Relaxed crystal structures

LiBeN (F-43m), relaxed in r2SCAN:
{"group": "F-43m", "cell": {"a": 4.337}, "sites": [["N", "4a", 0, 0, 0], ["Be", "4c", 0.25, 0.25, 0.25], ["Li", "4d", 0.75, 0.75, 0.75]]}

Sc2Ti3Be2B8N2 (P-3m1), relaxed in PBEsol:
{"group": "P-3m1", "cell": {"a": 3.024, "c": 18.342}, "sites": [["Ti", "1a", 0, 0, 0], ["Ti", "2c", 0, 0, 0.1739], ["Sc", "2c", 0, 0, 0.3553], ["B", "2d", "1/3", "2/3", 0.0866], ["B", "2d", "1/3", "2/3", 0.9128], ["B", "2d", "1/3", "2/3", 0.2598], ["B", "2d", "1/3", "2/3", 0.7381], ["N", "2d", "1/3", "2/3", 0.4398], ["Be", "2d", "1/3", "2/3", 0.536]]}

MgBe2N2 (P-3m1), relaxed in PBEsol:
{"group": "P-3m1", "cell": {"a": 2.938, "c": 5.066}, "sites": [["Mg", "1a", 0, 0, 0], ["Be", "2d", "1/3", "2/3", 0.6282], ["N", "2d", "1/3", "2/3", 0.2776]]}
